Relaxed structures from a DFT study of CCCC adsorbed on Al-terminated RuAl(100)

They can include metastable forms and reference structures, such as a clean host or a free molecule. Learned potentials proposed many of the starting structures, and made any amorphous part.

A slab (Al48C4Ru36), relaxed in rev-vdW-DF2 with the first 48 atoms held:
88
Lattice="10.7907 0 0 -4.1503 9.9606 0 0 0 25" pbc="T T F"
Al 0 0 6
Al 4.15 0.83 6
Al 8.3 1.66 6
Al 1.66 2.49 6
Al 5.81 3.32 6
Al -0.83 4.15 6
Al 3.32 4.98 6
Al 7.471 5.81 6
Al 0.83 6.64 6
Al 4.98 7.471 6
Al -1.66 8.3 6
Al 2.49 9.131 6
Ru 2.075 0.415 7.496
Ru 6.225 1.245 7.496
Ru -0.415 2.075 7.496
Ru 3.735 2.905 7.496
Ru 7.886 3.735 7.496
Ru 1.245 4.565 7.496
Ru 5.395 5.395 7.496
Ru -1.245 6.225 7.496
Ru 2.905 7.056 7.496
Ru 7.055 7.886 7.496
Ru 0.415 8.716 7.496
Ru 4.565 9.546 7.496
Al 0 0 8.993
Al 4.15 0.83 8.993
Al 8.3 1.66 8.993
Al 1.66 2.49 8.993
Al 5.81 3.32 8.993
Al -0.83 4.15 8.993
Al 3.32 4.98 8.993
Al 7.471 5.81 8.993
Al 0.83 6.64 8.993
Al 4.98 7.471 8.993
Al -1.66 8.3 8.993
Al 2.49 9.131 8.993
Ru 2.075 0.415 10.489
Ru 6.225 1.245 10.489
Ru -0.415 2.075 10.489
Ru 3.735 2.905 10.489
Ru 7.886 3.735 10.489
Ru 1.245 4.565 10.489
Ru 5.395 5.395 10.489
Ru -1.245 6.225 10.489
Ru 2.905 7.056 10.489
Ru 7.055 7.886 10.489
Ru 0.415 8.716 10.489
Ru 4.565 9.546 10.489
Al 0 0 11.987
Al 4.128 0.845 11.971
Al 8.313 1.638 11.976
Al 1.675 2.48 11.997
Al 5.785 3.323 11.976
Al -0.816 4.141 11.96
Al 3.32 4.98 11.987
Al 7.456 5.819 11.96
Al 0.856 6.637 11.976
Al 4.965 7.481 11.997
Al -1.673 8.323 11.976
Al 2.512 9.116 11.971
Ru 7.875 3.72 13.42
Ru -1.235 6.241 13.418
Ru 6.228 1.249 13.461
Ru -0.429 2.073 13.536
Ru 1.241 4.58 13.536
Ru 5.399 5.381 13.536
Ru 7.07 7.888 13.536
Ru 0.413 8.712 13.461
Ru 2.087 0.389 13.583
Ru 3.763 2.904 13.584
Ru 2.877 7.056 13.584
Ru 4.553 9.571 13.584
Al 0 0 14.818
Al 4.193 0.802 14.794
Al 1.646 2.5 14.793
Al -0.844 4.16 14.784
Al 3.32 4.98 14.818
Al 7.485 5.801 14.784
Al 4.994 7.461 14.793
Al 2.447 9.159 14.794
Al 8.264 1.71 14.954
Al 5.87 3.306 14.954
Al 0.77 6.655 14.954
Al -1.624 8.251 14.953
C 7.629 3.35 15.931
C -0.989 6.611 15.931
C 8.358 4.442 16.413
C -1.717 5.518 16.414

A slab (Al48C4Ru36), relaxed in rev-vdW-DF2 with the first 48 atoms held:
88
Lattice="10.7907 0 0 -4.1503 9.9606 0 0 0 25" pbc="T T F"
Al 0 0 6
Al 4.15 0.83 6
Al 8.3 1.66 6
Al 1.66 2.49 6
Al 5.81 3.32 6
Al -0.83 4.15 6
Al 3.32 4.98 6
Al 7.471 5.81 6
Al 0.83 6.64 6
Al 4.98 7.471 6
Al -1.66 8.3 6
Al 2.49 9.131 6
Ru 2.075 0.415 7.496
Ru 6.225 1.245 7.496
Ru -0.415 2.075 7.496
Ru 3.735 2.905 7.496
Ru 7.886 3.735 7.496
Ru 1.245 4.565 7.496
Ru 5.395 5.395 7.496
Ru -1.245 6.225 7.496
Ru 2.905 7.056 7.496
Ru 7.055 7.886 7.496
Ru 0.415 8.716 7.496
Ru 4.565 9.546 7.496
Al 0 0 8.993
Al 4.15 0.83 8.993
Al 8.3 1.66 8.993
Al 1.66 2.49 8.993
Al 5.81 3.32 8.993
Al -0.83 4.15 8.993
Al 3.32 4.98 8.993
Al 7.471 5.81 8.993
Al 0.83 6.64 8.993
Al 4.98 7.471 8.993
Al -1.66 8.3 8.993
Al 2.49 9.131 8.993
Ru 2.075 0.415 10.489
Ru 6.225 1.245 10.489
Ru -0.415 2.075 10.489
Ru 3.735 2.905 10.489
Ru 7.886 3.735 10.489
Ru 1.245 4.565 10.489
Ru 5.395 5.395 10.489
Ru -1.245 6.225 10.489
Ru 2.905 7.056 10.489
Ru 7.055 7.886 10.489
Ru 0.415 8.716 10.489
Ru 4.565 9.546 10.489
Al 0.006 0.004 11.97
Al 4.15 0.83 11.992
Al 8.295 1.656 11.97
Al 1.678 2.478 11.984
Al 5.802 3.308 11.987
Al -0.821 4.144 11.96
Al 3.318 4.974 11.97
Al 7.47 5.81 11.962
Al 0.831 6.647 11.97
Al 4.971 7.476 11.96
Al -1.652 8.313 11.987
Al 2.472 9.143 11.983
Ru -0.41 2.074 13.522
Ru 7.877 3.751 13.494
Ru 1.248 4.56 13.522
Ru 5.413 5.394 13.494
Ru -1.263 6.227 13.494
Ru 2.902 7.06 13.522
Ru 7.063 7.87 13.494
Ru 4.56 9.547 13.522
Ru 2.076 0.382 13.573
Ru 6.223 1.277 13.573
Ru 3.765 2.916 13.573
Ru 0.384 8.705 13.573
Al 4.15 0.83 14.826
Al 8.309 1.681 14.786
Al 1.673 2.482 14.792
Al -0.84 4.156 14.762
Al 3.336 4.996 14.786
Al 0.814 6.624 14.786
Al 4.989 7.464 14.762
Al 2.478 9.139 14.792
Al 6.632 9.94 14.786
Al 7.471 5.81 14.879
Al 5.832 3.352 15.004
Al -1.682 8.267 15.005
C 6.457 4.287 16.666
C -2.307 7.329 16.666
C 7.093 5.244 17.185
C 7.845 6.372 17.185

A slab (Al48C4Ru36), relaxed in rev-vdW-DF2 with the first 48 atoms held:
88
Lattice="10.7907 0 0 -4.1503 9.9606 0 0 0 25" pbc="T T F"
Al 0 0 6
Al 4.15 0.83 6
Al 8.3 1.66 6
Al 1.66 2.49 6
Al 5.81 3.32 6
Al -0.83 4.15 6
Al 3.32 4.98 6
Al 7.471 5.81 6
Al 0.83 6.64 6
Al 4.98 7.471 6
Al -1.66 8.3 6
Al 2.49 9.131 6
Ru 2.075 0.415 7.496
Ru 6.225 1.245 7.496
Ru -0.415 2.075 7.496
Ru 3.735 2.905 7.496
Ru 7.886 3.735 7.496
Ru 1.245 4.565 7.496
Ru 5.395 5.395 7.496
Ru -1.245 6.225 7.496
Ru 2.905 7.056 7.496
Ru 7.055 7.886 7.496
Ru 0.415 8.716 7.496
Ru 4.565 9.546 7.496
Al 0 0 8.993
Al 4.15 0.83 8.993
Al 8.3 1.66 8.993
Al 1.66 2.49 8.993
Al 5.81 3.32 8.993
Al -0.83 4.15 8.993
Al 3.32 4.98 8.993
Al 7.471 5.81 8.993
Al 0.83 6.64 8.993
Al 4.98 7.471 8.993
Al -1.66 8.3 8.993
Al 2.49 9.131 8.993
Ru 2.075 0.415 10.489
Ru 6.225 1.245 10.489
Ru -0.415 2.075 10.489
Ru 3.735 2.905 10.489
Ru 7.886 3.735 10.489
Ru 1.245 4.565 10.489
Ru 5.395 5.395 10.489
Ru -1.245 6.225 10.489
Ru 2.905 7.056 10.489
Ru 7.055 7.886 10.489
Ru 0.415 8.716 10.489
Ru 4.565 9.546 10.489
Al 10.775 0.006 11.984
Al 4.116 0.841 11.967
Al 8.358 1.662 11.966
Al 1.684 2.482 12
Al 5.799 3.354 11.983
Al -0.844 4.142 11.963
Al 3.325 4.99 12.012
Al 7.46 5.809 11.966
Al 0.847 6.622 11.957
Al 4.962 7.477 11.983
Al -1.682 8.309 11.957
Al 2.518 9.092 11.975
Ru 6.252 1.243 13.366
Ru 0.425 8.684 13.423
Ru 7.884 3.73 13.542
Ru 1.24 4.555 13.46
Ru 5.376 5.4 13.524
Ru -1.257 6.223 13.512
Ru 7.042 7.895 13.511
Ru 2.07 0.433 13.561
Ru -0.376 2.089 13.554
Ru 3.77 2.892 13.599
Ru 2.888 7.083 13.62
Ru 4.52 9.546 13.592
Al 4.178 0.692 14.764
Al 8.301 1.669 14.773
Al -0.801 4.16 14.788
Al 7.445 5.826 14.78
Al 0.808 6.623 14.778
Al 4.987 7.457 14.822
Al -1.645 8.309 14.754
Al 6.629 9.96 14.802
Al 5.885 3.394 14.914
Al 3.278 5.02 14.943
Al 1.658 2.503 15.018
Al 2.393 9.193 14.99
C 3.236 3.298 15.961
C 4.482 2.684 16.193
C 5.608 0.337 16.438
C 4.912 1.394 16.62
